Relaxed crystal structures

YMoN3 (C2/c), relaxed in r2SCAN+rVV10:
{"group": "C2/c", "cell": {"a": 10.778, "b": 9.257, "c": 6.088, "beta": 108.84}, "sites": [["Y", "4e", 0, 0.0872, 0.25], ["Y", "4e", 0, 0.6877, 0.25], ["Mo", "8f", 0.2097, 0.406, 0.2461], ["N", "8f", 0.1111, 0.1135, 0.6499], ["N", "8f", 0.1369, 0.2392, 0.1409], ["N", "8f", 0.1383, 0.4778, 0.478]]}

Cs2NaYCl6 (Fm-3m), relaxed in r2SCAN+rVV10:
{"group": "Fm-3m", "cell": {"a": 10.629}, "sites": [["Cs", "8c", 0.25, 0.25, 0.25], ["Na", "4a", 0, 0, 0], ["Y", "4b", 0.5, 0.5, 0.5], ["Cl", "24e", 0.2537, 0, 0]]}

Y2O2Se (P-3m1), relaxed in r2SCAN+rVV10:
{"group": "P-3m1", "cell": {"a": 3.823, "c": 6.783}, "sites": [["Y", "2d", "1/3", "2/3", 0.2907], ["O", "2d", "1/3", "2/3", 0.6258], ["Se", "1a", 0, 0, 0]]}
